Relaxed structures: Imm2 Cu2SnTe3(010) on F-43m LuNiSb(110)

1 cell of Cu2SnTe3(010) on 1 of LuNiSb(110), with [100] along [1-10]; the film is strained by +2.6% and +0.8% in the plane and −1.4% along its normal. The learned potential PET-MAD placed the film on the substrate, for up to three pairs of terminations. DFT then relaxed up to 6 Å on each side of the interface, with the rest of the substrate held and the rest of the film rigid, and the same atoms of each slab alone.

The interface (4 Cu, 11 Lu, 11 Ni, 11 Sb, 2 Sn and 6 Te atoms), relaxed in r2SCAN+rVV10:
45
Lattice="4.3831 0 0 0 6.1986 0 0 0 50.4" pbc="T T F"
Sb 4.383 3.116 7.625
Lu 0 0.015 7.712
Ni 2.192 4.602 7.861
Sb 2.191 0.011 9.902
Ni 0 1.529 9.916
Lu 2.191 3.095 9.891
Sb 0 3.094 12.1
Ni 2.191 4.648 12.095
Lu 0 6.194 12.102
Sb 2.192 0 14.286
Ni 0 1.55 14.286
Lu 2.192 3.099 14.286
Lu 0 0 16.477
Sb 0 3.099 16.477
Ni 2.192 4.649 16.477
Sb 2.192 0 18.669
Ni 0 1.55 18.669
Lu 2.192 3.099 18.669
Lu 0 0 20.86
Sb 0 3.099 20.86
Ni 2.192 4.649 20.86
Sb 2.192 0 23.052
Ni 0 1.55 23.052
Lu 2.192 3.099 23.052
Sb 0 3.099 25.24
Ni 2.191 4.648 25.236
Lu 0 6.194 25.233
Sb 2.191 0.005 27.395
Ni 0 1.55 27.416
Lu 2.191 3.102 27.464
Ni 2.19 4.686 29.584
Lu 4.382 6.197 29.555
Sb 4.382 3.133 29.652
Te 2.19 0.056 31.665
Cu 4.381 1.645 31.771
Sn 2.185 4.524 34.015
Te 4.377 2.638 34.11
Cu 4.377 1.214 36.283
Te 2.186 6.08 36.356
Te 4.375 2.998 38.139
Cu 2.184 4.356 38.264
Sn 0.002 1.436 40.448
Te 2.191 5.793 40.425
Cu 2.186 3.887 42.083
Te 4.377 2.854 42.796

The strained slab of Imm2 Cu2SnTe3(010) alone (4 Cu, 2 Sn and 6 Te atoms), relaxed in r2SCAN+rVV10:
12
Lattice="4.3831 0 0 0 6.1986 0 0 0 25.6" pbc="T T F"
Te 2.172 5.963 7.266
Cu 4.364 0.78 7.977
Te 4.367 2.676 9.629
Sn 2.175 4.535 9.615
Cu 4.371 1.25 11.791
Te 2.179 6.095 11.924
Te 4.372 2.989 13.69
Cu 2.181 4.348 13.815
Sn 4.382 1.427 15.999
Te 2.188 5.784 15.976
Cu 2.183 3.878 17.634
Te 4.375 2.845 18.347
